Relaxed structures from a DFT study of these cases:
- (diisopropylamino)silane adsorbed on a full inhibitor layer of aniline (bound by aniline → C6H6N* + ½ H2; 5.4 per nm²) on bare Cu(111)
- the reaction SiH3(NiPr2) → C6H16NSi* + H* (by C-H scission; SiH3(NiPr2) = (diisopropylamino)silane) at a full inhibitor layer of aniline (bound by aniline → C6H6N* + ½ H2; 5.4 per nm²) on bare Cu(111)
- the reaction [C6H5N]H* + SiH3(NiPr2) → [C6H5N]SiH3* + HNiPr2 (SiH3(NiPr2) = (diisopropylamino)silane) at a full inhibitor layer of aniline (bound by aniline → C6H6N* + ½ H2; 5.4 per nm²) on bare Cu(111)
- (diisopropylamino)silane adsorbed on a full inhibitor layer of aniline (bound by aniline → C6H6N* + ½ H2; 5.4 per nm²), less one molecule per cell, on bare Cu(111)
- the reaction [C6H5N]H* + SiH3(NiPr2) → [C6H5N]SiH3* + HNiPr2 (SiH3(NiPr2) = (diisopropylamino)silane) at a full inhibitor layer of aniline (bound by aniline → C6H6N* + ½ H2; 5.4 per nm²), less one molecule per cell, on bare Cu(111)
- the reaction SiH3(NiPr2) → SiH2(NiPr2)* + H* (SiH3(NiPr2) = (diisopropylamino)silane) at a full inhibitor layer of aniline (bound by aniline → C6H6N* + ½ H2; 5.4 per nm²), less one molecule per cell, on bare Cu(111)
- the reaction SiH3(NiPr2) → C6H16NSi* + H* (by C-H scission; SiH3(NiPr2) = (diisopropylamino)silane) at a full inhibitor layer of aniline (bound by aniline → C6H6N* + ½ H2; 5.4 per nm²), less one molecule per cell, on bare Cu(111)

They can include metastable forms and reference structures, such as a clean host or a free molecule. Learned potentials proposed many of the starting structures, and made any amorphous part.

A slab (C54Cu108H65N9Si), relaxed in r2SCAN+rVV10 with the first 54 atoms held:
237
Lattice="13.0813 0 0 -6.5407 11.3288 0 0 0 30" pbc="T T F"
Cu 2.907 0 6
Cu 7.267 0 6
Cu 11.628 0 6
Cu 0.727 1.259 6
Cu 5.087 1.259 6
Cu 9.448 1.259 6
Cu -1.454 2.518 6
Cu 2.907 2.518 6
Cu 7.267 2.518 6
Cu 0.727 3.776 6
Cu 5.087 3.776 6
Cu 9.448 3.776 6
Cu -1.454 5.035 6
Cu 2.907 5.035 6
Cu 7.267 5.035 6
Cu -3.634 6.294 6
Cu 0.727 6.294 6
Cu 5.087 6.294 6
Cu -1.454 7.553 6
Cu 2.907 7.553 6
Cu 7.267 7.553 6
Cu -3.634 8.811 6
Cu 0.727 8.811 6
Cu 5.087 8.811 6
Cu -5.814 10.07 6
Cu -1.453 10.07 6
Cu 2.907 10.07 6
Cu 1.454 0 8.056
Cu 5.814 0 8.056
Cu 10.174 0 8.056
Cu -0.727 1.259 8.056
Cu 3.634 1.259 8.056
Cu 7.994 1.259 8.056
Cu 1.454 2.518 8.056
Cu 5.814 2.518 8.056
Cu 10.174 2.518 8.056
Cu -0.727 3.776 8.056
Cu 3.634 3.776 8.056
Cu 7.994 3.776 8.056
Cu -2.907 5.035 8.056
Cu 1.454 5.035 8.056
Cu 5.814 5.035 8.056
Cu -0.727 6.294 8.056
Cu 3.634 6.294 8.056
Cu 7.994 6.294 8.056
Cu -2.907 7.553 8.056
Cu 1.454 7.553 8.056
Cu 5.814 7.553 8.056
Cu -5.087 8.811 8.056
Cu -0.727 8.811 8.056
Cu 3.634 8.811 8.056
Cu -2.907 10.07 8.056
Cu 1.454 10.07 8.056
Cu 5.814 10.07 8.056
Cu 8.681 0.002 10.066
Cu 6.526 1.21 10.092
Cu 2.172 1.282 10.145
Cu 10.897 1.257 10.1
Cu 4.346 2.501 10.09
Cu 8.713 2.521 10.084
Cu 6.489 3.749 10.096
Cu 10.894 3.747 10.09
Cu 2.184 3.78 10.115
Cu 0.016 5.044 10.08
Cu 4.327 5.006 10.138
Cu 8.743 4.996 10.13
Cu -2.225 6.278 10.096
Cu 2.192 6.317 10.126
Cu 6.56 6.275 10.089
Cu 0.024 7.544 10.132
Cu 4.369 7.541 10.081
Cu -2.192 8.793 10.074
Cu 2.174 8.8 10.078
Cu -0.041 10.043 10.132
Cu 4.386 10.041 10.068
Cu -4.354 10.056 10.118
Cu -6.518 11.32 10.101
Cu -2.23 11.306 10.131
Cu -0.021 2.475 10.162
Cu 8.721 7.545 10.154
Cu 6.54 8.748 10.17
Cu -1.433 5.037 12.026
Cu -1.44 7.502 12.043
Cu 2.915 10.159 11.98
Cu 11.629 0.009 12.067
Cu 5.083 1.218 12.072
Cu 9.414 1.225 12.085
Cu 7.253 2.444 12.065
Cu 0.717 3.762 12.078
Cu 7.254 4.929 12.053
Cu 5.122 6.251 12.059
Cu 3.027 7.664 12.135
Cu 7.262 10.017 12.085
Cu 2.825 0.079 12.208
Cu -1.453 2.534 12.238
Cu 2.956 2.609 12.178
Cu 5.112 3.742 12.249
Cu 9.428 3.663 12.227
Cu 2.849 5.166 12.189
Cu 9.438 6.215 12.241
Cu 0.704 6.3 12.243
Cu -3.614 8.791 12.175
Cu 0.795 8.799 12.173
Cu 5.153 8.822 12.235
Cu -1.549 10.035 12.163
Cu 0.673 11.306 12.236
Cu 0.692 1.241 12.289
Cu 7.278 7.438 12.295
N 3.952 3.319 13.832
N 10.756 3.31 13.85
N 1.889 6 13.828
N 3.89 8.613 13.773
N -2.63 9.371 13.837
N 0.55 10.057 13.765
N 1.822 0.752 13.892
H 7.324 4.233 13.91
N 8.381 6.754 13.888
H -2.351 4.315 14.042
H -1.522 6.873 13.991
H 3.404 9.49 13.977
H -0.341 9.598 13.962
H 3.497 4.193 14.094
H 2.327 6.891 14.06
H 7.141 9.659 14.1
H 5.16 0.896 14.219
H 2.279 1.613 14.189
H 0.722 3.591 14.238
H -4.296 7.616 14.249
H -3.064 10.231 14.168
H 5.11 6.252 14.323
H 11.596 0.784 14.369
H 8.345 0.974 14.542
C 7.612 4.637 14.888
C 4.323 2.716 15.045
C 8.149 5.924 14.995
C -1.691 7.374 14.951
C 4.285 8.124 15.028
C -2.258 8.654 14.989
C -5.63 10.113 15.049
C 1.077 10.341 15.043
C 1.518 0.044 15.064
C 4.929 1.459 15.129
C 10.891 2.69 15.101
C 0.967 4.151 15.146
C 1.552 5.416 15.055
C 4.889 6.876 15.194
C 8.208 0.241 15.336
C 11.368 1.382 15.253
H 7.006 2.834 15.861
H 0.417 8.471 15.863
C 7.418 3.826 15.993
H -0.917 5.709 16.046
C -1.35 6.698 16.112
C 0.866 9.43 16.087
H 3.595 9.879 16.054
C 4.055 3.391 16.246
H 3.576 4.36 16.208
H 10.242 4.437 16.165
C 1.831 6.1 16.249
H 2.281 7.083 16.204
H 6.771 8.428 16.164
C 4.041 8.899 16.17
C 7.225 9.407 16.218
C 1.867 0.575 16.317
C 10.628 3.43 16.263
C 8.471 6.368 16.287
C -2.477 9.218 16.254
H -2.931 10.197 16.317
C 5.26 0.914 16.362
H 2.349 1.543 16.364
H 0.242 2.609 16.423
C 0.688 3.59 16.38
H -4.187 7.355 16.414
H -0.812 11.271 16.405
C 11.607 0.859 16.515
C 5.204 6.414 16.462
C 8.514 0.571 16.649
H 5.668 5.446 16.567
H 5.462 11.186 16.603
H 8.912 1.553 16.861
C 7.729 4.29 17.267
C 8.254 5.57 17.401
C -1.556 7.283 17.357
C 4.35 8.429 17.435
C -2.123 8.549 17.416
C 1.19 9.759 17.392
C 5.005 1.602 17.542
C 4.395 2.849 17.473
C 10.872 2.904 17.52
C 1.547 5.535 17.482
C -5.51 9.948 17.453
C -4.93 11.21 17.49
C 0.973 4.272 17.559
C 4.931 7.176 17.593
C 11.379 1.618 17.66
C 1.736 11.005 17.685
H 7.557 3.653 18.126
H 1.009 9.035 18.179
H -1.276 6.749 18.259
H 4.142 9.057 18.295
H 1.891 0.333 18.436
H 4.18 3.414 18.374
H 10.681 3.52 18.392
H 8.51 5.965 18.379
H 1.781 6.093 18.383
H -2.305 9.031 18.372
H 7.383 9.388 18.362
H 5.276 1.161 18.495
H 0.745 3.816 18.516
H 11.59 1.203 18.64
H 5.184 6.796 18.576
H 1.981 11.28 18.704
H 8.799 2.547 19.687
H 9.419 4.55 19.954
H 7.19 4.725 20.06
H -1.229 5.006 20.054
H -2.927 6.895 20.174
H 7.487 1.592 20.37
C 8.366 2.19 20.624
H 5.999 3.587 20.683
H -1.617 3.424 20.755
C -1.743 4.502 20.877
C 9.857 4.87 20.905
C 6.858 4.202 20.96
C -3.415 6.383 21.008
H 8.607 6.647 21.003
H 9.101 1.543 21.108
C 7.978 3.342 21.551
H 6.529 4.951 21.683
H -1.255 4.797 21.809
H -2.974 6.767 21.933
N 9.146 4.134 21.959
H 7.587 2.889 22.471
Si 9.299 4.49 23.631
H -2.454 5.101 23.891
H 8.265 5.431 24.164
H 9.162 3.229 24.407

A slab (C54Cu108H65N9Si), relaxed in r2SCAN+rVV10 with the first 54 atoms held:
237
Lattice="13.0813 0 0 -6.5407 11.3288 0 0 0 30" pbc="T T F"
Cu 2.907 0 6
Cu 7.267 0 6
Cu 11.628 0 6
Cu 0.727 1.259 6
Cu 5.087 1.259 6
Cu 9.448 1.259 6
Cu -1.454 2.518 6
Cu 2.907 2.518 6
Cu 7.267 2.518 6
Cu 0.727 3.776 6
Cu 5.087 3.776 6
Cu 9.448 3.776 6
Cu -1.454 5.035 6
Cu 2.907 5.035 6
Cu 7.267 5.035 6
Cu -3.634 6.294 6
Cu 0.727 6.294 6
Cu 5.087 6.294 6
Cu -1.454 7.553 6
Cu 2.907 7.553 6
Cu 7.267 7.553 6
Cu -3.634 8.811 6
Cu 0.727 8.811 6
Cu 5.087 8.811 6
Cu -5.814 10.07 6
Cu -1.453 10.07 6
Cu 2.907 10.07 6
Cu 1.454 0 8.056
Cu 5.814 0 8.056
Cu 10.174 0 8.056
Cu -0.727 1.259 8.056
Cu 3.634 1.259 8.056
Cu 7.994 1.259 8.056
Cu 1.454 2.518 8.056
Cu 5.814 2.518 8.056
Cu 10.174 2.518 8.056
Cu -0.727 3.776 8.056
Cu 3.634 3.776 8.056
Cu 7.994 3.776 8.056
Cu -2.907 5.035 8.056
Cu 1.454 5.035 8.056
Cu 5.814 5.035 8.056
Cu -0.727 6.294 8.056
Cu 3.634 6.294 8.056
Cu 7.994 6.294 8.056
Cu -2.907 7.553 8.056
Cu 1.454 7.553 8.056
Cu 5.814 7.553 8.056
Cu -5.087 8.811 8.056
Cu -0.727 8.811 8.056
Cu 3.634 8.811 8.056
Cu -2.907 10.07 8.056
Cu 1.454 10.07 8.056
Cu 5.814 10.07 8.056
Cu 6.537 1.213 10.087
Cu 2.174 1.275 10.133
Cu 10.907 1.272 10.091
Cu -0.013 2.486 10.142
Cu 4.349 2.503 10.081
Cu 8.735 2.532 10.09
Cu 6.502 3.744 10.091
Cu -2.166 3.781 10.117
Cu 2.166 3.768 10.071
Cu 4.365 5.008 10.075
Cu 8.752 5.001 10.126
Cu -2.213 6.244 10.147
Cu 2.166 6.326 10.108
Cu 6.563 6.276 10.085
Cu 0.008 7.539 10.125
Cu 4.344 7.541 10.11
Cu 8.724 7.537 10.147
Cu -2.191 8.778 10.077
Cu 2.175 8.79 10.087
Cu -4.357 10.049 10.11
Cu -0.044 10.049 10.119
Cu 4.386 10.041 10.061
Cu -6.518 11.324 10.093
Cu -2.23 11.3 10.123
Cu 2.145 11.327 10.063
Cu -0.024 5.061 10.154
Cu 6.527 8.741 10.168
Cu 7.266 4.923 12.049
Cu 2.901 5.108 12.004
Cu 5.121 6.235 12.049
Cu -1.443 7.473 12.038
Cu 2.915 10.134 11.975
Cu 11.628 0.005 12.051
Cu 5.09 1.217 12.051
Cu 9.425 1.217 12.07
Cu 7.272 2.446 12.065
Cu 0.765 3.77 12.058
Cu 0.775 8.823 12.128
Cu 7.244 10.013 12.069
Cu 2.813 0.076 12.189
Cu -1.429 2.544 12.173
Cu 2.965 2.596 12.151
Cu 5.121 3.741 12.23
Cu 9.457 3.681 12.23
Cu 9.402 6.236 12.221
Cu 0.77 6.312 12.234
Cu -3.622 8.79 12.158
Cu 5.123 8.805 12.243
Cu -1.554 10.032 12.156
Cu 0.672 11.303 12.229
Cu 0.695 1.249 12.281
Cu 7.251 7.448 12.288
Cu 2.999 7.577 12.254
N 10.926 3.508 13.737
N 3.911 3.358 13.806
H -2.044 4.518 13.814
N 3.856 8.661 13.803
N -2.672 9.403 13.829
N 0.526 10.05 13.78
N 1.818 0.776 13.91
N 8.363 6.8 13.891
H 7.29 4.287 13.981
H -0.337 9.539 13.969
H 3.405 9.566 13.96
H 0.473 4.067 14.105
H 3.434 4.224 14.056
N 1.272 6.595 14.079
H -1.588 6.904 14.112
H 7.037 9.749 14.138
H -3.105 10.277 14.122
H 5.098 0.928 14.231
H 2.305 1.627 14.184
H -4.313 7.669 14.228
H 1.566 7.532 14.339
H 11.737 1.046 14.356
H 8.299 1 14.462
H 4.994 6.3 14.453
C 7.547 4.73 14.949
C 4.309 2.787 15.019
C 10.934 2.939 15.002
C 8.089 6.02 15.017
C -1.769 7.45 15.044
C -2.324 8.736 15.009
C 1.017 10.395 15.047
C 1.494 0.095 15.085
C 4.903 1.524 15.126
C 0.874 4.436 15.053
C 1.303 5.771 15.145
C 4.197 8.206 15.079
C -5.718 10.195 15.084
C 11.411 1.63 15.216
C 8.159 0.304 15.289
C 4.776 6.954 15.3
H 0.661 2.54 15.994
H 6.92 2.968 15.975
H 10.031 4.622 16.01
H 0.306 8.592 15.971
H 3.535 10.014 16.036
C 0.896 3.585 16.146
C 10.504 3.658 16.142
C 7.328 3.964 16.082
H 3.637 4.483 16.134
C 0.785 9.547 16.141
C 4.087 3.503 16.204
H -0.997 5.866 16.241
H 6.615 8.55 16.21
C 3.957 9.029 16.193
C -2.547 9.37 16.242
H -2.987 10.355 16.242
C 1.881 0.608 16.34
C 8.379 6.513 16.302
C -1.438 6.856 16.253
C 7.104 9.512 16.259
H 5.695 0.033 16.431
C 5.246 1.012 16.369
H 2.462 1.519 16.381
C 1.739 6.22 16.432
H -4.285 7.506 16.403
C 11.57 1.114 16.488
H 2.091 7.24 16.533
H 12.004 0.13 16.61
C 8.45 0.697 16.583
C 5.088 6.545 16.587
H 8.828 1.694 16.742
H 5.548 5.581 16.731
C 7.612 4.474 17.346
C 4.443 2.993 17.44
C 10.549 3.086 17.431
C 1.317 4.042 17.424
C 8.133 5.759 17.438
C -2.212 8.776 17.443
C 1.107 9.937 17.43
C 5.022 1.734 17.536
C 1.743 5.394 17.522
C -1.643 7.509 17.463
C 4.25 8.604 17.477
C -5.616 10.047 17.493
C -4.96 11.271 17.52
C 11.179 1.837 17.618
Cu -0.705 3.899 17.559
C 4.82 7.353 17.687
C 1.666 11.188 17.665
H 1.594 3.321 18.19
H 9.996 3.563 18.234
H 7.413 3.877 18.23
H 4.275 3.595 18.328
H 0.904 9.257 18.251
H 4.044 9.268 18.31
H 8.343 6.204 18.405
H -1.355 7.043 18.398
H -2.394 9.321 18.364
H 7.242 9.506 18.405
H 1.903 0.376 18.462
H 5.31 1.317 18.494
H 2.108 5.774 18.47
H 11.237 1.39 18.603
H 8.434 0.186 18.674
H 5.073 7.013 18.686
H -0.986 5.008 18.9
H -3.037 5.623 19.578
Si -0.7 4.589 20.328
H 8.644 7.498 20.318
H -0.789 3.1 20.377
H -2.72 7.906 20.424
H 7.874 5.104 20.64
H 0.696 4.96 20.668
C -3.149 5.794 20.655
C -3.503 7.268 20.836
H 9.059 3.831 20.967
C 8.813 4.879 21.152
N -1.842 5.464 21.249
H -3.641 7.522 21.89
H 8.642 5.004 22.225
H -1.074 7.786 22.436
H 0.279 6.659 22.563
C -1.665 5.714 22.689
C -0.72 6.887 22.942
H -0.21 4.146 23.072
H -2.649 5.978 23.088
H -1.893 3.632 23.262
C -1.199 4.459 23.422
H -0.636 7.098 24.011
H -1.118 4.644 24.495

A slab (C48Cu108H59N8Si), relaxed in r2SCAN+rVV10 with the first 54 atoms held:
224
Lattice="13.0813 0 0 -6.5407 11.3288 0 0 0 32.5" pbc="T T F"
Cu 2.907 0 6
Cu 7.267 0 6
Cu 11.628 0 6
Cu 0.727 1.259 6
Cu 5.087 1.259 6
Cu 9.448 1.259 6
Cu -1.454 2.518 6
Cu 2.907 2.518 6
Cu 7.267 2.518 6
Cu 0.727 3.776 6
Cu 5.087 3.776 6
Cu 9.448 3.776 6
Cu -1.454 5.035 6
Cu 2.907 5.035 6
Cu 7.267 5.035 6
Cu -3.634 6.294 6
Cu 0.727 6.294 6
Cu 5.087 6.294 6
Cu -1.454 7.553 6
Cu 2.907 7.553 6
Cu 7.267 7.553 6
Cu -3.634 8.811 6
Cu 0.727 8.811 6
Cu 5.087 8.811 6
Cu -5.814 10.07 6
Cu -1.453 10.07 6
Cu 2.907 10.07 6
Cu 1.454 0 8.056
Cu 5.814 0 8.056
Cu 10.174 0 8.056
Cu -0.727 1.259 8.056
Cu 3.634 1.259 8.056
Cu 7.994 1.259 8.056
Cu 1.454 2.518 8.056
Cu 5.814 2.518 8.056
Cu 10.174 2.518 8.056
Cu -0.727 3.776 8.056
Cu 3.634 3.776 8.056
Cu 7.994 3.776 8.056
Cu -2.907 5.035 8.056
Cu 1.454 5.035 8.056
Cu 5.814 5.035 8.056
Cu -0.727 6.294 8.056
Cu 3.634 6.294 8.056
Cu 7.994 6.294 8.056
Cu -2.907 7.553 8.056
Cu 1.454 7.553 8.056
Cu 5.814 7.553 8.056
Cu -5.087 8.811 8.056
Cu -0.727 8.811 8.056
Cu 3.634 8.811 8.056
Cu -2.907 10.07 8.056
Cu 1.454 10.07 8.056
Cu 5.814 10.07 8.056
Cu 6.537 1.204 10.101
Cu 10.893 1.226 10.068
Cu 2.173 1.276 10.12
Cu -0.004 2.48 10.101
Cu 4.351 2.495 10.087
Cu 8.712 2.514 10.062
Cu 2.173 3.774 10.105
Cu 6.49 3.751 10.095
Cu 10.905 3.76 10.068
Cu 4.316 4.999 10.133
Cu 8.732 5.038 10.088
Cu 0.01 5.057 10.085
Cu -2.21 6.292 10.106
Cu 2.187 6.311 10.133
Cu 6.552 6.282 10.087
Cu 4.356 7.536 10.09
Cu -2.183 8.799 10.081
Cu 2.173 8.794 10.11
Cu 4.386 10.024 10.09
Cu -4.363 10.058 10.115
Cu -6.524 11.315 10.101
Cu -2.225 11.305 10.129
Cu 2.15 11.32 10.073
Cu -4.358 7.564 10.155
Cu 0.03 7.556 10.159
Cu 6.527 8.743 10.173
Cu -0.025 10.048 10.154
Cu 7.258 4.941 12.04
Cu 5.108 6.227 12.045
Cu 2.943 10.136 12.012
Cu 5.104 1.21 12.072
Cu 9.453 1.27 12.08
Cu 7.284 2.468 12.057
Cu 11.594 2.486 12.097
Cu 0.671 3.736 12.055
Cu 9.467 3.737 12.088
Cu -1.477 5.005 12.065
Cu -1.426 7.515 12.077
Cu 7.228 9.999 12.087
Cu 5.082 11.318 12.091
Cu 2.792 0.09 12.175
Cu 0.662 1.266 12.245
Cu 2.951 2.579 12.15
Cu 5.111 3.734 12.24
Cu 2.794 5.098 12.183
Cu -3.599 6.272 12.227
Cu 0.696 6.318 12.247
Cu 2.99 7.603 12.175
Cu -3.591 8.832 12.177
Cu -1.497 10.049 12.168
Cu 7.274 0 12.26
Cu 7.298 7.419 12.286
Cu 0.794 8.832 12.257
Cu 5.132 8.762 12.289
N 1.784 0.761 13.847
N 3.973 3.268 13.809
H 8.216 4.137 13.79
N -2.614 9.626 13.799
H -0.451 4.092 13.926
N 1.667 5.781 13.891
N 8.491 6.825 13.887
N 3.983 8.21 13.854
N 0.76 10.16 13.873
H 5.33 5.824 14.03
H -5.428 9.49 13.999
H -3.061 10.513 14.034
H 3.382 4.048 14.103
H 9.521 0.362 14.154
H 2.195 1.62 14.205
H 6.217 1.8 14.245
H 2.281 6.515 14.236
H -1.512 7.18 14.25
H 3.535 9.063 14.185
H -0.167 9.874 14.185
H -4.292 7.724 14.259
C 8.37 4.549 14.796
C 1.18 0.105 14.932
C -0.017 4.306 14.908
C -5.692 10.077 14.885
C 4.371 2.623 14.997
C 1.067 5.187 15.009
C 8.478 5.933 14.968
C 5.022 6.271 14.981
C 4.346 7.494 15.009
C -2.275 9.049 15.033
C 1.508 10.381 15.039
C 5.555 1.889 15.108
C -1.706 7.776 15.146
C 2.631 11.22 15.076
H 8.389 2.599 15.664
H -1.467 3.089 15.897
C 8.453 3.663 15.855
H 6.629 8.363 15.908
C -0.609 3.74 16.027
C 6.844 9.421 15.977
C 0.921 0.79 16.127
H 2.688 3.376 16.09
H 5.899 4.666 16.092
H 1.148 1.844 16.189
C 3.591 2.783 16.151
C 5.359 5.603 16.15
C -2.53 9.766 16.217
H -2.959 10.761 16.153
C 9.814 0.191 16.272
H 10.685 0.837 16.255
C 5.949 1.366 16.332
C 1.534 5.48 16.302
C 8.633 6.399 16.283
C 4.032 8.024 16.268
H 3.542 8.983 16.32
H 0.242 9.136 16.254
C 1.086 9.812 16.255
H 6.892 0.845 16.407
H -1.039 6.226 16.449
H 2.368 6.161 16.421
C -1.432 7.229 16.39
H 8.729 7.464 16.461
C 8.614 4.142 17.149
C 0.381 0.135 17.223
C 6.609 10.11 17.161
C -0.122 4.024 17.299
C 3.978 2.245 17.367
C 0.955 4.9 17.421
C 8.695 5.517 17.35
C 5.031 6.14 17.391
C 4.368 7.36 17.437
C 1.708 10.138 17.45
C 5.166 1.532 17.468
C -2.236 9.22 17.457
C 2.802 11.003 17.474
C -1.687 7.946 17.554
H 8.668 3.451 17.981
H 6.188 9.596 18.016
H 0.2 0.696 18.134
H 3.347 2.397 18.237
H -0.586 3.585 18.173
H 5.303 5.613 18.298
H -2.443 9.802 18.348
H 5.483 1.112 18.415
H 1.35 5.146 18.401
H 8.822 5.916 18.351
H 4.106 7.811 18.389
H 1.337 9.7 18.37
H 3.295 11.245 18.408
H -1.472 7.504 18.52
H 11.099 1.734 19.373
H 10.294 4.176 19.544
H 9.071 2.162 19.596
H 6.743 2.97 19.579
H 7.291 0.487 19.809
H -0.498 2.13 20.231
H 7.793 4.174 20.341
H -1.268 4.583 20.332
C 11.541 1.83 20.369
C 7.387 3.166 20.44
C 8.506 2.128 20.533
C -2.287 4.232 20.514
C 7.933 0.719 20.662
H 2.194 11.308 20.703
H 11.524 0.851 20.851
H -2.801 4.979 21.123
C 10.804 2.87 21.213
H 6.761 3.138 21.336
H 7.338 0.624 21.573
N 9.465 2.415 21.613
H -1.714 2.983 22.146
Si 8.936 2.798 23.204
H 8.468 4.204 23.405
H 7.803 1.917 23.58
H 10.084 2.584 24.119

A slab (C48Cu108H59N8Si), relaxed in r2SCAN+rVV10 with the first 54 atoms held:
224
Lattice="13.0813 0 0 -6.5407 11.3288 0 0 0 32.5" pbc="T T F"
Cu 2.907 0 6
Cu 7.267 0 6
Cu 11.628 0 6
Cu 0.727 1.259 6
Cu 5.087 1.259 6
Cu 9.448 1.259 6
Cu -1.454 2.518 6
Cu 2.907 2.518 6
Cu 7.267 2.518 6
Cu 0.727 3.776 6
Cu 5.087 3.776 6
Cu 9.448 3.776 6
Cu -1.454 5.035 6
Cu 2.907 5.035 6
Cu 7.267 5.035 6
Cu -3.634 6.294 6
Cu 0.727 6.294 6
Cu 5.087 6.294 6
Cu -1.454 7.553 6
Cu 2.907 7.553 6
Cu 7.267 7.553 6
Cu -3.634 8.811 6
Cu 0.727 8.811 6
Cu 5.087 8.811 6
Cu -5.814 10.07 6
Cu -1.453 10.07 6
Cu 2.907 10.07 6
Cu 1.454 0 8.056
Cu 5.814 0 8.056
Cu 10.174 0 8.056
Cu -0.727 1.259 8.056
Cu 3.634 1.259 8.056
Cu 7.994 1.259 8.056
Cu 1.454 2.518 8.056
Cu 5.814 2.518 8.056
Cu 10.174 2.518 8.056
Cu -0.727 3.776 8.056
Cu 3.634 3.776 8.056
Cu 7.994 3.776 8.056
Cu -2.907 5.035 8.056
Cu 1.454 5.035 8.056
Cu 5.814 5.035 8.056
Cu -0.727 6.294 8.056
Cu 3.634 6.294 8.056
Cu 7.994 6.294 8.056
Cu -2.907 7.553 8.056
Cu 1.454 7.553 8.056
Cu 5.814 7.553 8.056
Cu -5.087 8.811 8.056
Cu -0.727 8.811 8.056
Cu 3.634 8.811 8.056
Cu -2.907 10.07 8.056
Cu 1.454 10.07 8.056
Cu 5.814 10.07 8.056
Cu 6.537 1.201 10.096
Cu 10.891 1.223 10.068
Cu 2.17 1.274 10.115
Cu -0.008 2.477 10.098
Cu 4.349 2.493 10.082
Cu 8.71 2.51 10.061
Cu 6.488 3.748 10.094
Cu 2.17 3.772 10.101
Cu 10.902 3.756 10.066
Cu 4.314 4.996 10.128
Cu 8.729 5.033 10.087
Cu 0.006 5.054 10.083
Cu -2.213 6.286 10.102
Cu 2.184 6.309 10.128
Cu 6.551 6.277 10.087
Cu 4.353 7.533 10.087
Cu -4.359 7.559 10.15
Cu -2.185 8.795 10.076
Cu 2.17 8.791 10.107
Cu -0.027 10.045 10.148
Cu 4.384 10.021 10.089
Cu -4.364 10.054 10.109
Cu -6.526 11.312 10.097
Cu -2.229 11.3 10.122
Cu 2.149 11.317 10.071
Cu 0.028 7.553 10.153
Cu 6.524 8.737 10.165
Cu 7.256 4.936 12.043
Cu 5.105 6.223 12.04
Cu 2.939 10.134 12.012
Cu 5.1 1.207 12.06
Cu 9.449 1.266 12.08
Cu 7.28 2.465 12.058
Cu 11.591 2.484 12.096
Cu 2.948 2.578 12.144
Cu 0.666 3.734 12.051
Cu 9.462 3.732 12.084
Cu -1.481 5.002 12.063
Cu -1.431 7.51 12.067
Cu 7.224 9.993 12.074
Cu 5.08 11.316 12.087
Cu 2.786 0.088 12.169
Cu 0.659 1.265 12.237
Cu 5.107 3.732 12.237
Cu 2.788 5.096 12.176
Cu -3.605 6.265 12.224
Cu 0.692 6.315 12.244
Cu 2.985 7.601 12.169
Cu -3.594 8.828 12.169
Cu -1.503 10.045 12.16
Cu 7.294 7.416 12.281
Cu 0.788 8.83 12.251
Cu 5.128 8.76 12.282
Cu 0.727 11.325 12.254
N 1.778 0.762 13.838
N 3.969 3.27 13.805
H 8.237 4.131 13.813
N 3.975 8.219 13.846
N -2.621 9.627 13.792
H -0.5 4.132 13.938
N 1.651 5.78 13.89
N 8.492 6.824 13.881
N 0.751 10.161 13.869
H 5.316 5.831 14.03
H -5.417 9.491 14.006
H -3.072 10.513 14.021
H 9.496 0.383 14.147
H 3.375 4.047 14.098
H 2.191 1.619 14.197
H 2.274 6.508 14.233
H -4.281 7.722 14.245
H 3.525 9.072 14.175
H -0.175 9.873 14.181
H 6.228 1.83 14.252
H -1.509 7.188 14.262
C 8.365 4.557 14.817
C 1.157 0.113 14.919
C -0.054 4.334 14.917
C -5.702 10.082 14.881
C 4.364 2.621 14.992
C 1.049 5.192 15.011
C 8.47 5.943 14.973
C 5.006 6.279 14.98
C 4.333 7.504 15.003
C -2.284 9.058 15.03
C 1.496 10.391 15.035
C 5.558 1.904 15.11
C 2.613 11.239 15.069
C -1.711 7.788 15.154
H 8.372 2.62 15.713
H -1.518 3.144 15.917
C 8.431 3.686 15.89
H 6.614 8.375 15.913
C -0.645 3.775 16.04
C 6.819 9.435 15.972
C 0.87 0.811 16.1
C 3.569 2.761 16.138
H 2.659 3.342 16.071
H 5.877 4.676 16.096
H -2.977 10.776 16.134
H 10.66 0.869 16.247
H 1.083 1.868 16.15
C 5.339 5.614 16.151
C -2.546 9.783 16.207
C 9.795 0.215 16.264
C 5.947 1.379 16.334
C 1.535 5.472 16.301
C 8.61 6.427 16.283
C 4.016 8.038 16.26
H 3.53 8.999 16.307
H 0.235 9.145 16.255
C 1.077 9.825 16.254
H 6.897 0.873 16.416
H 2.382 6.137 16.413
C -1.438 7.253 16.403
H 8.708 7.495 16.445
H -1.038 6.253 16.472
C 6.556 10.137 17.142
C 0.315 0.166 17.193
C 8.572 4.183 17.18
C -0.139 4.044 17.308
C 3.951 2.22 17.354
C 0.955 4.899 17.423
C 8.657 5.56 17.363
C 5.008 6.154 17.39
C 4.347 7.376 17.432
C 1.697 10.157 17.447
C 5.149 1.526 17.463
C -2.255 9.248 17.452
C 2.787 11.027 17.467
C -1.701 7.977 17.561
H 8.61 3.505 18.022
H 6.122 9.629 17.994
H 0.109 0.737 18.093
H 3.307 2.355 18.218
H -0.604 3.613 18.186
H 5.278 5.629 18.298
H -2.467 9.836 18.338
H 5.464 1.104 18.41
H 1.364 5.135 18.4
H 8.772 5.974 18.359
H 4.084 7.83 18.382
H 1.328 9.721 18.368
H 3.279 11.277 18.4
H -1.487 7.544 18.531
H 11.12 1.749 19.482
H 10.277 4.207 19.549
H 9.079 2.236 19.632
H 6.726 2.98 19.609
H 7.344 0.51 19.821
H -0.489 2.234 20.316
H 7.744 4.208 20.375
H -1.308 4.669 20.353
C 11.56 1.909 20.47
C 7.364 3.189 20.471
C -2.323 4.3 20.526
C 8.508 2.18 20.564
H 8.795 0.039 20.724
C 7.973 0.755 20.68
H 11.574 0.956 21
H -2.863 5.052 21.104
C 10.786 2.961 21.265
H 6.737 3.144 21.367
H 7.374 0.638 21.586
N 9.451 2.486 21.652
H -1.752 3.114 22.205
Si 8.921 2.815 23.253
H 8.541 4.236 23.521
H 7.73 1.987 23.565
H 10.031 2.485 24.181
